Relaxed crystal structures

Mg2ZrCu (I4/mmm), relaxed in r2SCAN:
{"group": "I4/mmm", "cell": {"a": 4.457, "c": 15.42}, "sites": [["Mg", "4c", 0, 0.5, 0], ["Mg", "4e", 0, 0, 0.1438], ["Zr", "4e", 0, 0, 0.3493], ["Cu", "4d", 0, 0.5, 0.25]]}

Mg2ZrCu (P4/mmm), relaxed in r2SCAN:
{"group": "P4/mmm", "cell": {"a": 3.053, "c": 8.085}, "sites": [["Cu", "1a", 0, 0, 0], ["Zr", "1b", 0, 0, 0.5], ["Mg", "2h", 0.5, 0.5, 0.204]]}

ZrTi2Co (Cmcm), relaxed in r2SCAN:
{"group": "Cmcm", "cell": {"a": 4.204, "b": 10.092, "c": 6.32}, "sites": [["Zr", "4c", 0, 0.0548, 0.25], ["Ti", "8f", 0, 0.3528, 0.039], ["Co", "4c", 0, 0.7942, 0.25]]}

ZrTi2Co (P4/mmm), relaxed in r2SCAN:
{"group": "P4/mmm", "cell": {"a": 3.051, "c": 7.129}, "sites": [["Co", "1a", 0, 0, 0], ["Zr", "1b", 0, 0, 0.5], ["Ti", "2h", 0.5, 0.5, 0.2052]]}

YZrN2 (R-3m), relaxed in PBEsol:
{"group": "R-3m", "cell": {"a": 3.3, "c": 16.352}, "sites": [["Y", "3a", 0, 0, 0], ["Zr", "3b", 0, 0, 0.5], ["N", "6c", 0, 0, 0.2437]]}
